Relaxed structures: Ag(111) on KBr(001) (rock salt structure)

The metal film is strained to fit the substrate, and the learned potential PET-MAD placed it. DFT then relaxed the substrate's upper half and the film's two nearest planes, with the rest of the film rigid.

The substrate's slab alone (15 Br and 15 K atoms), relaxed in r2SCAN+rVV10:
30
Lattice="4.6221 9.2442 0 -9.2442 4.6221 0 0 0 28.0925" pbc="T T F"
Br -2.311 2.307 5.5
K -4.62 4.617 5.517
K 0.002 4.617 5.517
Br -6.933 6.929 5.5
Br -2.311 6.929 5.5
Br 2.312 6.929 5.5
K -4.62 9.239 5.517
K 0.002 9.239 5.517
Br -2.311 11.551 5.5
K -4.62 13.861 5.517
Br 0 0 8.8
K -2.311 2.311 8.8
Br -4.622 4.622 8.8
Br 0 4.622 8.8
K -6.933 6.933 8.8
K -2.311 6.933 8.8
K 2.311 6.933 8.8
Br -4.622 9.244 8.8
Br 0 9.244 8.8
K -2.311 11.555 8.8
K 0.001 0.001 12.086
Br -2.316 2.309 12.097
K -4.621 4.623 12.086
K 0.001 4.623 12.086
Br -6.938 6.932 12.097
Br -2.316 6.932 12.097
Br 2.306 6.932 12.097
K -4.621 9.245 12.086
K 0.001 9.245 12.086
Br -2.316 11.554 12.097

The strained film alone (60 Ag atoms), relaxed in r2SCAN+rVV10:
60
Lattice="4.6221 9.2442 0 -9.2442 4.6221 0 0 0 28.0925" pbc="T T F"
Ag -3.615 2.329 14.368
Ag -0.842 3.253 14.368
Ag -5.772 4.178 14.368
Ag 1.931 4.178 14.368
Ag -2.999 5.102 14.368
Ag -7.929 6.027 14.368
Ag -0.226 6.027 14.368
Ag -5.156 6.951 14.368
Ag 2.547 6.951 14.368
Ag -2.383 7.876 14.368
Ag 0.39 8.8 14.368
Ag -4.54 9.724 14.368
Ag 3.164 9.724 14.368
Ag -1.767 10.649 14.368
Ag -3.924 12.498 14.368
Ag -0.312 1.665 16.729
Ag -2.469 3.514 16.729
Ag -7.399 4.438 16.729
Ag 0.304 4.438 16.729
Ag -4.626 5.363 16.729
Ag -1.853 6.287 16.729
Ag -6.783 7.212 16.729
Ag 0.92 7.212 16.729
Ag -4.01 8.136 16.729
Ag 3.694 8.136 16.729
Ag -1.237 9.061 16.729
Ag -6.167 9.985 16.729
Ag 1.537 9.985 16.729
Ag -3.394 10.909 16.729
Ag -0.62 11.834 16.729
Ag -1.935 1.916 19.084
Ag 0.838 2.84 19.084
Ag -4.092 3.764 19.084
Ag -9.022 4.689 19.084
Ag -1.319 4.689 19.084
Ag -6.249 5.613 19.084
Ag 1.455 5.613 19.084
Ag -3.476 6.538 19.084
Ag -0.702 7.462 19.084
Ag -5.633 8.387 19.084
Ag 2.071 8.387 19.084
Ag -2.859 9.311 19.084
Ag -0.086 10.235 19.084
Ag -5.016 11.16 19.084
Ag -2.243 12.084 19.084
Ag -3.578 2.224 21.437
Ag -0.805 3.148 21.437
Ag -5.735 4.073 21.437
Ag 1.968 4.073 21.437
Ag -2.962 4.997 21.437
Ag -7.892 5.921 21.437
Ag -0.189 5.921 21.437
Ag -5.119 6.846 21.437
Ag 2.584 6.846 21.437
Ag -2.346 7.77 21.437
Ag 0.427 8.695 21.437
Ag -4.503 9.619 21.437
Ag 3.201 9.619 21.437
Ag -1.73 10.543 21.437
Ag -3.886 12.392 21.437
